Relaxed surfaces of MgInGaTe4 (I-4)

Miller indices refer to the conventional cell with roughly a = 6.3 Å, c = 12.4 Å. A slab's termination, or an adsorbate's site, needn't be the most stable one. Unless it was free, the lattice is the bulk crystal's, which may come from another functional.

A (101) slab (3 Ga, 3 In, 3 Mg and 12 Te atoms), relaxed in r2SCAN+rVV10 with the first 9 atoms held:
21
Lattice="6.1889 0 0 -3.0945 6.8298 0 0 0 29.7153" pbc="T T F"
Te -1.317 3.267 11.511
Te 1.622 6.257 12.687
Mg 3.094 4.026 13.548
Te 1.317 1.933 14.135
In 0 6.74 14.927
Te -1.622 4.646 15.857
Ga 0 2.624 16.306
Te 4.872 0.463 17.028
Te 1.622 3.452 18.204
Te 4.563 2.134 7.008
Mg 5.857 0.303 8.457
Te 1.338 4.76 8.608
In 3.2 2.738 9.26
Te 1.573 0.69 10.433
Ga -0.012 5.399 10.753
Mg 3.157 1.301 19.04
Te -1.613 5.916 19.561
In 0.082 3.824 20.501
Ga 2.771 6.391 21.282
Te 4.571 1.788 21.481
Te 1.73 4.528 22.633

A (100) slab (4 Ga, 4 In, 4 Mg and 16 Te atoms), relaxed in r2SCAN+rVV10:
28
Lattice="6.1889 0 0 0 12.1771 0 0 0 27.1787" pbc="T T F"
Te 1.467 7.419 7.002
Te 4.576 10.819 7.255
In 0.041 9.042 8.61
Mg 2.726 6.555 9.178
Ga 3.467 11.706 9.315
Te 4.665 1.646 10.224
Te 1.321 4.479 10.413
Te 1.621 10.509 10.571
Te 4.67 7.784 10.696
Mg 6.183 0.074 12.031
Ga 6.152 6.077 12.019
In 3.074 3.061 12.095
Te 1.626 7.667 13.332
Te 4.415 10.604 13.488
Te 4.869 4.515 13.691
Te 1.468 1.579 13.847
Mg 3.1 6.163 15.148
In 0.02 9.15 15.084
Ga 3.131 12.166 15.16
Te 4.613 1.695 16.482
Te 1.474 4.42 16.608
Te 1.773 10.568 16.766
Te 4.618 7.735 16.955
Ga 5.816 5.618 17.863
Mg 0.369 0.467 18.001
In 3.054 2.954 18.569
Te 4.708 4.73 19.923
Te 1.627 1.331 20.177

A (101) slab (6 Ga, 6 In, 6 Mg and 24 Te atoms), relaxed in r2SCAN+rVV10 with the first 20 atoms held:
42
Lattice="6.1889 0 0 0 13.6596 0 0 0 30.8917" pbc="T T F"
Te 4.872 3.267 11.511
Te 1.778 10.097 11.511
Te 1.622 6.257 12.687
Te 4.717 13.086 12.687
Mg 3.094 4.026 13.548
Mg 0 10.856 13.548
Te 1.317 1.933 14.135
Te 4.411 8.763 14.135
In 0 6.74 14.927
In 3.094 13.569 14.927
Te 4.567 4.646 15.857
Te 1.472 11.475 15.857
Ga 0 2.624 16.306
Ga 3.094 9.453 16.306
Te 4.872 0.463 17.028
Te 1.778 7.293 17.028
Te 1.622 3.452 18.204
Te 4.717 10.282 18.204
Mg 3.094 1.222 19.065
Mg 0 8.051 19.065
Te 1.57 9.183 7.089
Mg 2.659 7.192 8.503
Te 1.367 4.737 8.563
In 3.524 2.731 8.691
Te 4.537 11.969 8.715
In 0.042 9.723 9.255
Mg 5.367 0.719 9.973
Te 4.701 7.523 10.368
Te 1.827 0.924 10.544
Ga 0.033 5.362 10.729
Ga 2.958 12.264 10.77
Te 4.287 5.917 19.436
Te 1.399 12.728 19.548
In 6.062 3.938 20.291
In 3.176 10.691 20.5
Ga 5.832 13.248 21.312
Te 4.536 1.835 21.438
Te 1.55 8.668 21.483
Ga 3.206 6.613 21.705
Te 1.102 4.956 22.67
Te 4.781 11.413 22.667
Te 5.095 6.42 23.58

A (103) slab (4 Ga, 4 In, 4 Mg and 16 Te atoms), relaxed in r2SCAN+rVV10 with the first 12 atoms held:
28
Lattice="6.1889 0 0 -3.0945 11.1019 0 0 0 27.0289" pbc="T T F"
Ga 0 3.339 11.011
Te 4.567 5.317 11.626
In 0 7.596 11.86
Te -1.778 9.746 12.179
Mg 3.094 0.752 12.709
Te 1.622 3.115 13.071
Te 1.778 7.032 13.958
Ga 3.094 9.266 14.406
Te 4.567 0.142 15.02
In 0 2.421 15.254
Te 4.411 4.57 15.573
Mg 0 6.678 16.103
Te -1.453 6.28 7.039
Te -1.483 10.517 7.503
Ga -0.409 8.274 8.089
Te 1.274 3.758 8.703
In 2.744 1.416 8.942
Mg 3.137 5.87 9.233
Te 1.633 8.289 9.675
Te 4.934 1.027 10.567
Te -1.439 9.081 16.444
Te 1.793 1.906 17.345
Ga 3.175 4.145 17.91
In 2.693 8.56 18.263
Te 1.423 6.111 18.435
Mg -0.397 1.686 19.084
Te 1.5 10.428 19.707
Te 4.527 3.869 20.021

A (102) slab (5 Ga, 5 In, 5 Mg and 20 Te atoms), relaxed in r2SCAN+rVV10 with the first 7 atoms held:
35
Lattice="6.1889 0 0 0 17.3636 0 0 0 23.3443" pbc="T T F"
Te 1.622 4.453 11.511
Te 1.317 17.257 11.51
Mg 3.094 2.064 11.618
Te 1.778 8.468 11.616
Ga 3.094 10.746 11.618
In 3.094 15.087 11.618
Te 1.472 12.806 11.834
Te 1.673 17.114 6.636
Te 1.321 8.643 6.893
Te 1.311 4.211 7.184
Te 1.588 12.89 7.151
In 2.747 1.915 7.82
Mg 2.724 6.569 7.765
Ga 2.652 15.029 7.774
In 0.092 8.721 9.312
Te 4.359 10.772 9.309
Te 4.691 15.392 9.327
Mg 6.176 12.921 9.375
Te 4.944 1.915 9.484
Ga 6.132 4.285 9.479
Te 4.624 6.378 9.735
Te 4.529 6.357 13.557
Te 4.782 11.002 13.659
In 0.032 4.031 13.833
Mg 6.172 8.589 13.753
Te 4.867 14.97 13.789
Ga 0.012 17.281 13.879
Te 4.451 1.913 14.067
Ga 2.716 6.329 15.329
In 2.749 10.91 15.504
Mg 2.669 15.073 15.518
Te 1.396 0.024 15.991
Te 1.649 4.197 16.097
Te 1.503 8.472 16.161
Te 1.616 12.895 16.81
